Relaxed surfaces of NpTa3B4O16 (C222)

Miller indices refer to the conventional cell with roughly a = 8.9 Å, b = 5.5 Å, c = 8.9 Å. A slab's termination, or an adsorbate's site, needn't be the most stable one. Unless it was free, the lattice is the bulk crystal's, which may come from another functional.

A (111) slab (12 B, 3 Np, 48 O and 9 Ta atoms, net moment 6 μB), relaxed in r2SCAN with the first 24 atoms held:
72
Lattice="5.2455 0 0 2.2992 10.1334 0 0 0 26.831" pbc="T T F"
B 3.27 1.464 11.823
O 2.104 2.354 11.833
B 1.797 6.737 11.932
O 5.853 7.598 11.921
O 4.175 4.841 12.284
O 2.795 9.837 12.304
O 3.117 0.214 12.577
O 4.436 1.977 12.551
O 1.65 5.466 12.648
O 2.986 7.216 12.647
Np 5.893 3.552 12.921
Ta 4.42 8.619 12.921
Ta 4.743 0.428 13.942
Ta 3.27 5.58 13.987
O 0.94 1.849 14.347
O 2.365 3.758 14.344
O 4.708 7.012 14.277
O 6.044 8.801 14.274
O 3.423 9.316 14.539
O 4.89 4.413 14.652
O 3.3 1.567 14.883
B 2.12 2.456 15.008
O 1.832 6.632 15.002
B 5.893 7.522 15.008
O 4.366 4.563 7.622
O 2.869 9.852 7.749
B 5.371 3.767 8.023
B 3.937 9.102 8.095
O 2.874 1.867 8.227
O 6.498 7.002 8.209
O 1.432 4.178 8.26
O 5.368 2.414 8.365
O 3.917 7.731 8.355
O 5.259 9.465 8.403
Np 2.853 5.814 8.579
Ta 4.4 0.698 8.807
Ta 1.9 2.587 9.717
Ta 5.59 7.715 9.836
O 0.795 0.875 10.119
O 3.198 4.101 10.111
O 4.582 5.988 10.118
O 6.984 9.216 10.122
O 3.457 1.36 10.415
O 1.939 6.587 10.49
O 5.571 3.798 10.671
B 4.392 4.669 10.805
O 4.121 8.828 10.801
B 2.941 9.723 10.845
O 5.057 0.165 16.044
B 3.276 9.401 16.006
B 4.743 4.538 16.09
O 3.562 5.394 16.126
O 1.863 2.654 16.426
O 5.722 7.654 16.435
O 4.468 9.895 16.742
O 4.622 3.226 16.79
O 5.961 5.008 16.792
O 3.131 8.136 16.758
Ta 2.061 6.477 17.144
Np 3.555 1.377 17.193
Ta 1.021 3.346 18.074
Ta 4.83 8.309 18.091
O 2.473 4.782 18.477
O 3.819 6.55 18.507
O 5.408 1.433 18.595
O 6.333 9.705 18.621
O 2.516 2.273 18.741
O 6.315 7.167 18.665
B 0.112 0.033 18.843
B 3.809 5.161 18.777
O 4.858 4.367 19.112
O 3.483 9.367 19.127

A (110) slab (12 B, 3 Np, 48 O and 9 Ta atoms, net moment 6 μB), relaxed in r2SCAN with the first 28 atoms held:
72
Lattice="5.2455 0 0 0 8.9698 0 0 0 29.364" pbc="T T F"
O 2.365 0.844 12.284
O 4.89 1.567 12.253
O 0.496 5.276 12.365
O 3.117 5.854 12.37
O 3.553 3.115 13.068
O 0.94 8.125 13.175
B 2.12 0 13.478
B 4.743 2.359 13.478
Ta 2.12 4.485 13.478
Ta 4.743 6.679 13.478
O 3.3 8.125 13.781
O 0.687 3.115 13.888
O 3.745 5.276 14.591
O 1.123 5.854 14.586
O 1.875 0.844 14.671
O 4.596 1.567 14.703
O 2.409 3.694 15.426
O 5.051 7.403 15.43
Np 3.593 0 15.835
Ta 0.971 2.291 15.835
B 3.593 4.485 15.835
B 0.971 6.611 15.835
O 4.778 3.694 16.245
O 2.136 7.403 16.241
O 0.066 0.844 16.999
O 2.59 1.567 16.967
O 3.442 5.276 17.08
O 0.818 5.854 17.084
O 3.048 5.36 7.702
O 0.414 5.861 7.721
O 0.612 3.159 8.306
O 3.064 8.123 8.345
Ta 4.588 4.636 8.744
Ta 1.958 6.524 8.714
B 1.673 2.695 8.998
O 0.185 8.176 9.001
B 4.134 8.666 8.991
O 2.983 3.154 9.109
O 4.022 0.777 9.927
O 1.571 1.677 9.967
O 0.874 5.272 9.966
O 3.505 5.859 9.955
O 4.723 3.679 10.712
O 2.114 7.422 10.703
Ta 3.287 2.308 11.11
Np 0.664 8.964 11.075
B 0.651 4.47 11.155
B 3.276 6.631 11.151
O 1.84 3.673 11.555
O 4.434 7.439 11.554
O 1.24 3.12 17.771
O 3.891 8.119 17.895
B 2.425 2.328 18.185
Ta 5.043 4.485 18.177
Ta 2.408 6.738 18.207
B 5.109 8.959 18.212
O 3.634 3.109 18.566
O 1.011 8.115 18.567
O 1.51 5.225 19.301
O 4.127 5.94 19.302
O 4.838 0.81 19.387
O 2.266 1.516 19.358
O 0.164 3.668 20.153
B 1.477 4.169 20.245
O 2.753 7.435 20.215
B 4.045 6.93 20.3
Ta 3.836 2.196 20.474
Np 1.198 0.088 20.859
O 2.54 3.687 20.916
O 5.029 7.396 21.075
O 2.798 1.005 21.675
O 0.006 1.536 21.69
